Relaxed surfaces of MgN3ScZr (P3m1)

Miller indices refer to the conventional cell with roughly a = 3.2 Å, c = 7.8 Å. A slab's termination, or an adsorbate's site, needn't be the most stable one. Unless it was free, the lattice is the bulk crystal's, which may come from another functional.

A (01-12) slab (5 Mg, 15 N, 5 Sc and 5 Zr atoms), relaxed in r2SCAN with the first 6 atoms held:
30
Lattice="3.2088 0 0 0 9.5276 0 0 0 24.1508" pbc="T T F"
Zr 0 0.031 12.03
Mg 0 3.23 12.014
N 1.604 4.795 12.031
N 1.604 7.979 12.025
N 1.604 1.519 12.103
Sc 0 6.235 12.137
Mg 0 0.095 7.595
N 1.604 1.582 7.591
Sc 0 2.983 7.644
N 1.604 4.784 7.557
Zr 0 6.253 7.595
N 1.604 7.812 7.609
N 0 6.353 9.715
Zr 1.604 7.975 9.727
Mg 1.604 1.638 9.771
N 0 3.176 9.79
Sc 1.604 4.606 9.868
N 0 9.432 9.875
N 0 0.064 14.319
Zr 1.604 1.645 14.314
Mg 1.604 4.846 14.263
N 0 6.405 14.261
N 0 3.153 14.398
Sc 1.604 7.832 14.368
N 1.604 1.665 16.505
Zr 0 3.335 16.501
Mg 0 6.399 16.462
N 1.604 8.046 16.499
Sc 0 9.459 16.533
N 1.604 4.734 16.582

A (11-20) slab (7 Mg, 21 N, 7 Sc and 7 Zr atoms), relaxed in r2SCAN:
42
Lattice="5.5578 0 0 0 7.7386 0 0 0 24.6264" pbc="T T F"
N 1.898 1.246 7.628
Sc 3.607 2.294 7.639
N 0.088 3.874 7.603
Zr 1.85 5.105 7.592
N 3.602 6.251 7.568
Mg 0.136 0.016 7.795
Zr 4.62 5.101 8.934
N 2.756 3.82 9.007
N 0.972 6.276 9.045
N 4.607 1.242 9.079
Sc 0.917 2.427 9.053
Mg 2.796 7.676 9.09
N 1.854 1.258 10.732
Sc 3.687 2.345 10.744
N 0.012 3.838 10.738
Zr 1.848 5.134 10.736
N 3.686 6.284 10.725
Mg 5.546 7.735 10.766
N 4.612 1.246 12.313
Sc 0.922 2.388 12.313
N 2.77 3.836 12.313
Zr 4.621 5.107 12.313
N 0.941 6.294 12.313
Mg 2.769 7.719 12.313
N 1.854 1.258 13.894
Sc 3.687 2.345 13.883
N 0.012 3.838 13.889
Zr 1.848 5.134 13.89
N 3.686 6.284 13.901
Mg 5.546 7.735 13.86
N 4.607 1.242 15.548
Mg 2.796 7.676 15.537
Sc 0.917 2.427 15.573
N 2.756 3.82 15.62
N 0.972 6.276 15.581
Zr 4.62 5.101 15.692
Mg 0.136 0.016 16.831
N 1.898 1.246 16.998
Sc 3.607 2.294 16.988
N 0.088 3.874 17.024
Zr 1.85 5.105 17.034
N 3.602 6.251 17.058

A (01-13) slab (6 Mg, 18 N, 6 Sc and 6 Zr atoms), relaxed in r2SCAN with the first 14 atoms held:
36
Lattice="3.2088 0 0 -1.6044 11.3749 0 0 0 25.9172" pbc="T T F"
Mg 1.604 11.365 10.855
N 0 9.705 11.281
Zr 1.604 8.233 11.505
N 0 6.683 11.813
Sc 1.604 4.996 12.269
N 0 3.563 12.451
Mg 1.604 2.026 12.745
N 0 0.367 13.172
Zr 0 10.27 13.396
N 1.604 8.72 13.704
Sc 0 7.033 14.16
N 1.604 5.6 14.342
Mg 0 4.063 14.636
N 1.604 2.404 15.062
N 0 5.37 7.576
Zr 1.604 4.062 7.823
N 0 2.506 8.155
Sc 1.604 0.914 8.531
N 1.604 10.87 8.763
Mg 0 9.426 9.032
Zr 0 6.261 9.418
N 1.604 7.75 9.429
N 1.604 4.629 9.897
Sc 0 2.951 10.366
N 1.604 1.503 10.629
Zr 0 0.938 15.241
N 0 10.753 15.656
Sc 1.604 9.039 16.003
N 0 7.601 16.342
Mg 1.604 5.954 16.469
N 0 4.384 16.916
Zr 1.604 3.006 17.097
N 0 1.387 17.463
Sc 0 11.186 17.786
N 1.604 9.726 18.114
Mg 0 8.396 18.326

A (01-11) slab (10 Mg, 30 N, 10 Sc and 10 Zr atoms), relaxed in r2SCAN with the first 22 atoms held:
60
Lattice="6.4176 0 0 -1.6044 8.2225 0 0 0 28.077" pbc="T T F"
Zr 1.604 7.007 11.868
Zr 4.813 7.007 11.868
N 1.604 0.194 12.346
N 4.813 0.194 12.346
Mg 0 1.864 12.731
Mg 3.209 1.864 12.731
N 1.604 3.364 13.176
N 4.813 3.364 13.176
Sc 0 4.721 13.673
Sc 3.209 4.721 13.673
N 1.604 6.428 14.045
N 4.813 6.428 14.045
Zr 0 7.946 14.484
Zr 3.209 7.946 14.484
N 0 1.134 14.962
N 3.209 1.134 14.962
Mg 1.604 2.803 15.346
Mg 4.813 2.803 15.346
N 0 4.303 15.792
N 3.209 4.303 15.792
Sc 1.604 5.66 16.289
Sc 4.813 5.66 16.289
Mg -0.004 0.348 7.826
N 1.521 1.592 8.092
N 4.89 1.592 8.089
Sc 3.207 2.691 8.396
Sc -0.006 2.931 8.49
N 1.593 4.579 8.902
N 4.825 4.583 8.91
Zr 3.189 5.897 9.342
Zr 0.023 5.953 9.358
N 4.809 7.454 9.696
N 1.611 7.377 9.826
Mg 1.644 0.898 10.089
Mg 4.766 0.886 10.085
N 0.001 2.425 10.637
N 3.206 2.376 10.596
Sc 1.609 3.71 11.04
Sc 4.808 3.724 11.032
N -0.014 5.489 11.436
N 3.223 5.469 11.43
N 0.01 7.355 16.7
N 3.2 7.365 16.706
Zr -0.003 0.699 17.09
Zr 3.213 0.681 17.105
N 1.6 2.044 17.608
N 4.818 2.117 17.634
Mg -0.052 3.762 18.006
Mg 3.265 3.777 18.012
N 4.811 5.341 18.353
N 1.605 5.264 18.53
Sc -0.043 6.676 18.763
Sc 3.245 6.731 18.787
N -0.001 0.017 19.226
N 3.224 0.033 19.225
Zr 1.607 1.497 19.677
Zr 4.81 1.77 19.728
N 0.081 2.883 20.137
N 3.132 2.888 20.137
Mg 1.605 4.205 20.293
